Relaxed structures: R-3m Ca2PI(10-11) on I-42d CuInS2(110)

4 cells of Ca2PI(10-11) on 3 of CuInS2(110), with [01-1-1] along [1-10]; the film is strained by +3.0% and −2.1% in the plane and −0.1% along its normal. The learned potential PET-MAD placed the film on the substrate, for up to three pairs of terminations. DFT then relaxed up to 6 Å on each side of the interface, with the rest of the substrate held and the rest of the film rigid, and the same atoms of each slab alone.

The interface (40 Ca, 36 Cu, 20 I, 36 In, 20 P and 72 S atoms), relaxed in r2SCAN+rVV10:
224
Lattice="4.4591 6.3681 0 -15.8712 6.3681 0 0 0 56" pbc="T T F"
S -5.731 3.769 7.505
S 1.046 3.769 7.505
S -8.048 10.137 7.505
S -1.075 0.843 7.629
S -10.17 7.211 7.629
S -3.393 7.211 7.629
In -12.204 5.997 8.238
In -5.427 5.997 8.238
In 1.35 5.997 8.238
Cu -0.854 2.984 8.305
Cu -9.948 9.352 8.305
Cu -3.172 9.352 8.305
Cu -4.719 3.312 9.487
Cu 2.058 3.312 9.487
Cu -7.037 9.68 9.487
S -9.212 3.916 9.574
S -2.435 3.916 9.574
S -11.529 10.284 9.574
In -15.804 6.399 9.654
In -9.027 6.399 9.654
In -2.251 6.399 9.654
S -13.542 7.344 9.794
S -6.765 7.344 9.794
S 0.012 7.344 9.794
S -5.639 4.064 11.48
S 1.138 4.064 11.48
S -7.957 10.432 11.48
In -1.183 3.179 11.589
Cu -12.465 6.367 11.589
Cu -5.688 6.367 11.589
Cu 1.089 6.367 11.589
In -10.278 9.547 11.589
In -3.501 9.547 11.589
S -1.186 0.704 11.714
S -10.28 7.072 11.714
S -3.504 7.072 11.714
S -13.684 7.072 13.426
S -6.908 7.072 13.426
S -0.131 7.072 13.426
Cu 0 0 13.539
In -4.547 3.184 13.539
In 2.229 3.184 13.539
Cu -9.095 6.368 13.539
Cu -2.318 6.368 13.539
In -6.865 9.552 13.539
S -9.008 4.072 13.651
S -2.231 4.072 13.651
S -11.325 10.441 13.651
S -1.072 0.888 15.369
S -10.167 7.256 15.369
S -3.39 7.256 15.369
Cu -7.936 3.184 15.482
Cu -1.159 3.184 15.482
In -12.483 6.368 15.482
In -5.706 6.368 15.482
In 1.071 6.368 15.482
Cu -10.253 9.552 15.482
S -5.749 3.888 15.595
S 1.028 3.888 15.595
S -8.066 10.256 15.595
S -9.137 3.888 17.313
S -2.36 3.888 17.313
S -11.455 10.256 17.313
In 0 0 17.426
Cu -4.547 3.184 17.426
Cu 2.229 3.184 17.426
In -9.095 6.368 17.426
In -2.318 6.368 17.426
Cu -6.865 9.552 17.426
S -13.555 7.256 17.538
S -6.778 7.256 17.538
S -0.001 7.256 17.538
S -5.619 4.072 19.256
S 1.157 4.072 19.256
S -7.937 10.441 19.256
In -7.936 3.184 19.369
In -1.159 3.184 19.369
Cu -12.483 6.368 19.369
Cu -5.706 6.368 19.369
Cu 1.071 6.368 19.369
In -10.253 9.552 19.369
S -1.202 0.704 19.482
S -10.296 7.072 19.482
S -3.519 7.072 19.482
S -13.684 7.072 21.2
S -6.908 7.072 21.2
S -0.131 7.072 21.2
Cu 0 0 21.313
In -4.547 3.184 21.313
In 2.229 3.184 21.313
Cu -9.095 6.368 21.313
Cu -2.318 6.368 21.313
In -6.865 9.552 21.313
S -9.008 4.072 21.425
S -2.231 4.072 21.425
S -11.325 10.441 21.425
S -1.072 0.888 23.143
S -10.167 7.256 23.143
S -3.39 7.256 23.143
Cu -7.936 3.184 23.256
Cu -1.159 3.184 23.256
In -12.483 6.368 23.256
In -5.706 6.368 23.256
In 1.071 6.368 23.256
Cu -10.253 9.552 23.256
S -5.749 3.888 23.369
S 1.028 3.888 23.369
S -8.066 10.256 23.369
S -9.194 3.9 25.002
S -2.36 3.849 25.065
S -11.454 10.231 25.06
In -11.364 12.679 25.118
Cu -4.554 3.155 25.224
Cu 2.227 3.203 25.229
In -2.388 6.33 25.231
In -9.09 6.369 25.189
Cu -6.901 9.531 25.239
S -0.044 7.216 25.346
S -13.556 7.274 25.289
S -6.783 7.25 25.363
S -5.699 4.283 26.904
In -1 3.086 27.015
In -3.454 9.539 26.989
S -1.188 0.601 27.144
Cu -12.489 6.316 27.063
In -10.222 9.668 27.143
S -7.888 10.417 27.104
S 1.28 4.006 27.181
Cu 1.044 6.305 27.208
S -10.367 7.187 27.157
S -3.705 7.101 27.256
Cu -6.103 6.726 27.571
Cu -2.034 6.221 28.418
In -4.23 3.087 28.457
Cu -8.689 6.596 28.514
Cu -11.156 12.402 28.666
S -9.064 4.354 28.773
S -2.071 4.07 28.993
S -13.518 6.783 29.028
S -0.105 7.108 29.075
In -13.865 9.189 29.31
S -11.39 10.205 29.256
In -6.96 10.051 29.48
S -7.047 7.531 29.557
Ca -11.342 7.732 30.59
I -1.108 0.94 30.676
I -5.384 4.609 30.682
Ca -8.464 4.722 31.331
Ca 1.177 5.353 31.307
Ca -1.573 7.948 31.353
P -11.415 5.109 31.668
P -13.873 9.042 31.865
P -4.08 8.527 32.232
P -1.281 5.425 32.329
Ca -14.147 6.131 32.352
Ca -6.674 8.943 33.021
Ca -0.926 2.825 33.086
Ca -3.873 5.89 33.165
I -10.035 9.041 33.429
I -4.294 2.733 33.98
I -7.304 5.962 34.012
I 2.934 5.976 34.134
Ca -10.733 5.96 34.563
Ca -13.411 9.253 34.706
Ca -3.317 9.181 34.824
Ca -0.456 6.053 34.886
P -13.311 6.532 35.455
P -0.172 3.369 35.737
P -5.991 9.764 35.684
P -3.119 6.555 35.802
Ca -0.017 0.733 36.691
Ca -2.87 3.917 36.691
Ca -5.723 7.101 36.691
Ca -8.576 10.285 36.691
I -6.259 3.969 37.536
I -9.112 7.153 37.536
I 1.053 7.153 37.536
I -11.965 10.337 37.536
Ca -9.657 4.025 38.381
Ca 0.508 4.025 38.381
Ca -12.511 7.209 38.381
Ca -2.345 7.209 38.381
P 0.718 1.387 39.366
P -2.135 4.571 39.366
P -4.988 7.755 39.366
P -7.841 10.939 39.366
Ca -1.927 1.933 40.352
Ca -4.78 5.117 40.352
Ca -7.633 8.301 40.352
Ca -10.486 11.485 40.352
I -8.169 5.169 41.197
I 1.996 5.169 41.197
I -11.022 8.353 41.197
I -0.857 8.353 41.197
Ca -11.567 5.225 42.042
Ca -1.402 5.225 42.042
Ca -14.42 8.409 42.042
Ca -4.255 8.409 42.042
P -1.182 2.561 42.999
P -14.194 5.782 43.041
P -4.029 5.782 43.041
P -6.888 8.929 42.999
Ca -3.818 3.129 43.945
Ca -9.524 9.497 43.945
Ca -6.683 6.273 43.996
Ca 3.482 6.273 43.996
I -10.062 6.292 44.83
I 0.103 6.292 44.83
I -7.275 3.153 44.867
I -12.981 9.521 44.867
Ca -0.475 3.128 45.665
Ca -6.181 9.496 45.665
Ca -13.478 6.446 45.821
Ca -3.313 6.446 45.821
P -3.045 3.777 46.586
P -8.751 10.145 46.586
P -0.355 0.482 46.719
P -6.061 6.851 46.719
Ca -2.958 1.22 47.423
Ca -5.59 4.208 47.437
Ca -8.664 7.589 47.423
Ca -11.296 10.576 47.437
I -11.697 7.635 48.523
I -1.532 7.635 48.523

The strained slab of R-3m Ca2PI(10-11) alone (40 Ca, 20 I and 20 P atoms), relaxed in r2SCAN+rVV10:
80
Lattice="4.4591 6.3681 0 -15.8712 6.3681 0 0 0 32" pbc="T T F"
I -5.596 4.701 6.84
I -11.303 11.069 6.84
Ca -8.625 4.764 7.938
Ca 1.54 4.764 7.938
Ca -11.696 8.129 7.922
Ca -1.531 8.129 7.922
P -11.222 5.495 8.651
P -1.057 5.495 8.651
P -14.238 8.568 8.771
P -4.073 8.568 8.771
Ca -13.97 5.904 9.55
Ca -3.805 5.904 9.55
Ca -0.932 2.838 9.699
Ca -6.638 9.206 9.699
I -4.294 2.817 10.487
I -7.218 6.042 10.533
I 2.947 6.042 10.533
I -10 9.185 10.487
Ca -10.614 6.063 11.377
Ca -0.449 6.063 11.377
Ca -13.483 9.206 11.414
Ca -3.318 9.206 11.414
P -13.26 6.556 12.327
P -3.095 6.556 12.327
P -0.236 3.408 12.366
P -5.942 9.777 12.366
Ca -0.012 0.747 13.325
Ca -2.865 3.931 13.325
Ca -5.718 7.115 13.325
Ca -8.572 10.299 13.325
I -6.255 3.983 14.169
I -9.108 7.167 14.169
I 1.058 7.167 14.169
I -11.961 10.351 14.169
Ca -9.653 4.039 15.015
Ca 0.512 4.039 15.015
Ca -12.506 7.223 15.015
Ca -2.341 7.223 15.015
P 0.722 1.401 16
P -2.131 4.585 16
P -4.984 7.769 16
P -7.837 10.953 16
Ca -1.922 1.946 16.986
Ca -4.775 5.13 16.986
Ca -7.628 8.315 16.986
Ca -10.481 11.499 16.986
I -8.164 5.183 17.831
I 2.001 5.183 17.831
I -11.018 8.367 17.831
I -0.852 8.367 17.831
Ca -11.562 5.239 18.676
Ca -1.397 5.239 18.676
Ca -14.415 8.423 18.676
Ca -4.25 8.423 18.676
P -1.177 2.574 19.633
P -6.883 8.942 19.633
P -14.189 5.796 19.674
P -4.024 5.796 19.674
Ca -3.813 3.142 20.579
Ca -6.678 6.286 20.629
Ca 3.487 6.286 20.629
Ca -9.52 9.51 20.579
I -7.27 3.167 21.5
I -10.057 6.306 21.464
I 0.108 6.306 21.464
I -12.976 9.535 21.5
Ca -0.47 3.141 22.299
Ca -6.176 9.509 22.299
Ca -13.473 6.459 22.454
Ca -3.308 6.459 22.454
P -3.04 3.791 23.22
P -8.746 10.159 23.22
P -0.351 0.496 23.352
P -6.057 6.864 23.352
Ca -2.953 1.234 24.057
Ca -5.585 4.222 24.071
Ca -8.659 7.602 24.057
Ca -11.291 10.59 24.071
I -11.692 7.649 25.156
I -1.527 7.649 25.156
